Relaxed surfaces of AgHg2BSe4 (I-4)

Miller indices refer to the conventional cell with roughly a = 5.9 Å, c = 11.6 Å. A slab's termination, or an adsorbate's site, needn't be the most stable one. Unless it was free, the lattice is the bulk crystal's, which may come from another functional.

A (110) slab with H2O added as an adsorbate (Ag6B6H2Hg12OSe24), relaxed in HSE06+D4 with the first 28 atoms held:
51
Lattice="8.17 0 0 0 11.376 0 0 0 26.655" pbc="T T F"
Se 5.823 3.689 6.191
Se 2.766 9.839 6.262
Hg 7.415 5.448 6.7
Ag 1.063 0.151 6.767
Se 4.742 1.223 7.79
Se 3.835 7.243 7.844
Se 0.428 7.274 7.831
B 6.079 2.767 7.962
B 2.817 8.983 7.952
Se 7.995 1.821 8.089
Hg 6.238 7.978 8.436
Hg 2.634 2.367 8.55
Se 6.164 4.076 9.659
Se 2.079 9.764 9.659
Hg 0 0 10.035
Ag 4.085 0 10.035
Ag 0 5.688 10.035
Hg 4.085 5.688 10.035
Se 2.006 4.076 10.411
Se 6.091 9.764 10.411
Se 3.709 1.612 12.041
Se 7.794 7.3 12.041
Se 0.376 1.612 12.114
B 2.042 2.844 12.077
Hg 6.127 2.844 12.077
Se 4.461 7.3 12.114
Hg 2.042 8.532 12.077
B 6.127 8.532 12.077
Se 2.013 4.187 13.637
Se 6.279 9.847 13.684
Ag 4.21 5.561 14.046
Hg 4.08 0.087 14.201
Ag 0.267 0.114 14.325
Hg 8.138 5.973 14.329
Se 6.244 3.976 14.463
Se 2.177 9.617 14.484
Hg 5.447 8.253 15.424
Hg 1.904 2.576 15.644
B 5.43 3.287 16.143
B 2.229 8.328 16.185
Se 4.295 1.653 16.304
Se 3.626 6.831 16.299
Se 0.309 7.571 16.338
Se 7.906 1.541 16.518
Ag 7.836 5.357 17.428
Hg 1.08 11.115 17.466
Se 5.655 4.161 17.809
H 2.792 4.824 17.835
O 1.972 4.311 17.881
Se 2.686 9.349 17.873
H 2.094 3.71 18.62
